Relaxed structures: monolayer ZrSe2 on V(110)

The learned potential PET-MAD placed the sheet on the contact. DFT then relaxed the sheet and the contact's outer planes.

The sheet on a slab of the contact (Se8V40Zr4), relaxed in r2SCAN+rVV10:
52
Lattice="0 6.5685 0 -7.5846 0 0 0 0 27.6899" pbc="T T F"
V 0 0 7.074
V -4.74 0.821 7.074
V -1.896 1.642 7.074
V -6.636 2.463 7.074
V -3.792 3.284 7.074
V -0.948 4.105 7.074
V -5.688 4.926 7.074
V -2.844 5.747 7.074
V -6.162 0.41 9.065
V -3.318 1.232 9.065
V -0.474 2.053 9.065
V -5.214 2.874 9.065
V -2.37 3.695 9.065
V -7.111 4.516 9.065
V -4.266 5.337 9.065
V -1.422 6.158 9.065
V 0 0 11.186
V -4.74 0.821 11.186
V -1.896 1.642 11.186
V -6.636 2.463 11.186
V -3.792 3.284 11.186
V -0.948 4.105 11.186
V -5.688 4.926 11.186
V -2.844 5.747 11.186
V -6.162 0.41 13.285
V -3.318 1.232 13.285
V -0.474 2.053 13.285
V -5.214 2.874 13.285
V -2.37 3.695 13.285
V -7.111 4.516 13.285
V -4.266 5.337 13.285
V -1.422 6.158 13.285
V -5.636 4.885 15.249
V -4.72 0.733 15.299
V -1.994 1.653 15.263
V -2.825 5.837 15.27
V -6.625 2.382 15.378
V -0.012 0.043 15.463
V -3.773 3.304 15.477
V -0.9 4.132 15.527
Se -0.734 2.001 17.274
Se -4.898 2.09 17.315
Se -2.699 4.732 17.393
Se -6.813 5.097 17.398
Zr -2.864 0.691 18.39
Zr -6.551 0.757 18.92
Zr -4.76 4.1 19.033
Zr -0.915 4.063 19.288
Se -2.888 2.776 20.391
Se -4.589 6.333 20.367
Se -1.027 6.392 20.378
Se -6.561 2.887 20.614

The sheet on a slab of the contact (Se8V48Zr4), relaxed in r2SCAN+rVV10:
60
Lattice="0 6.5685 0 -7.5846 0 0 0 0 29.8301" pbc="T T F"
V -6.162 0.41 7.082
V -3.318 1.232 7.082
V -0.474 2.053 7.082
V -5.214 2.874 7.082
V -2.37 3.695 7.082
V -7.111 4.516 7.082
V -4.266 5.337 7.082
V -1.422 6.158 7.082
V 0 0 9.077
V -4.74 0.821 9.077
V -1.896 1.642 9.077
V -6.636 2.463 9.077
V -3.792 3.284 9.077
V -0.948 4.105 9.077
V -5.688 4.926 9.077
V -2.844 5.747 9.077
V -6.162 0.41 11.188
V -3.318 1.232 11.188
V -0.474 2.053 11.188
V -5.214 2.874 11.188
V -2.37 3.695 11.188
V -7.111 4.516 11.188
V -4.266 5.337 11.188
V -1.422 6.158 11.188
V 0 0 13.31
V -4.74 0.821 13.31
V -1.896 1.642 13.31
V -6.636 2.463 13.31
V -3.792 3.284 13.31
V -0.948 4.105 13.31
V -5.688 4.926 13.31
V -2.844 5.747 13.31
V -6.162 0.41 15.415
V -3.318 1.232 15.415
V -0.474 2.053 15.415
V -5.214 2.874 15.415
V -2.37 3.695 15.415
V -7.111 4.516 15.415
V -4.266 5.337 15.415
V -1.422 6.158 15.415
V -1.842 1.611 17.38
V -6.606 2.552 17.396
V -0.928 4.022 17.432
V -5.782 4.942 17.389
V -2.83 5.673 17.496
V -7.565 0.025 17.611
V -3.798 3.324 17.596
V -4.683 0.854 17.673
Se -4.523 5.288 19.401
Se -1.115 5.383 19.446
Se -6.501 1.467 19.526
Se -3.005 1.828 19.541
Zr -6.664 3.996 20.534
Zr -2.76 4.054 21.068
Zr -0.969 0.821 21.178
Zr -4.701 0.799 21.412
Se -4.826 3.119 22.518
Se -0.796 3.058 22.51
Se -6.671 6.073 22.523
Se -2.776 6.186 22.757
